Computed properties of Rb2Zn3N2Te (P6/mmm)

Rb2Zn3N2Te was built from Cs2Zn3N2S (P6/mmm; itself a randomly generated crystal) by replacing S by Te, then replacing Cs by Rb.

Method
Structure relaxed by LDA in the program VASP. Also run on that structure: the hybrid HSE06@PBE (GPAW). Relaxed separately: the machine-learned potential MACE-MPA-0.

Computing times, on virtual CPUs of a shared server
Method | k-points | One run
LDA (VASP) | 8×8×6 | not given
HSE06@PBE (GPAW) | 4×4×4 | 4.9 min on 6 CPUs
MACE-MPA-0 | n/a | under 1 s on 1 CPU
One run is the wall time to compute the 8-atom cell from scratch, at fixed geometry with those k-points, plus any analysis of its bands, orbitals and charges, which differs between methods.

A machine-learned potential finds that this structure, once disturbed, distorts and gains at least 31 meV per atom. Spin-orbit coupling is left out of the properties listed below, though the crystal holds Te.

Structure
The crystal is hexagonal (P6/mmm). Its primitive cell in JSON:
{"lattice_angstrom": [[6.1991, 0.0, 0.0], [-3.0995, 5.3686, 0.0], [0.0, 0.0, 6.1695]], "species": ["N", "N", "Te", "Zn", "Zn", "Zn", "Rb", "Rb"], "fractional": [[0.6667, 0.3333, 0.0], [0.3333, 0.6667, 0.0], [0.0, 0.0, 0.5], [0.5, 0.0, 0.0], [0.5, 0.5, 0.0], [0.0, 0.5, 0.0], [0.6667, 0.3333, 0.5], [0.3333, 0.6667, 0.5]]}

Stability
At 0 K, MACE-MPA-0 finds it unstable, with imaginary vibration at the zone centre (down to 41i cm⁻¹).

Properties
Property | Method and value
Band gap (eV) | LDA gives 0.76, HSE06@PBE gives 1.46
Formation energy (eV/atom) | LDA gives −0.263, MACE-MPA-0 gives −0.181
Volume per atom (Å³) | LDA gives 25.67, MACE-MPA-0 gives 27.52
Harmonic-mean electron mass (m_e) | LDA gives 0.207
Harmonic-mean hole mass (m_e) | LDA gives 0.58

In LDA the gap is direct; the valence edge is mainly Te p.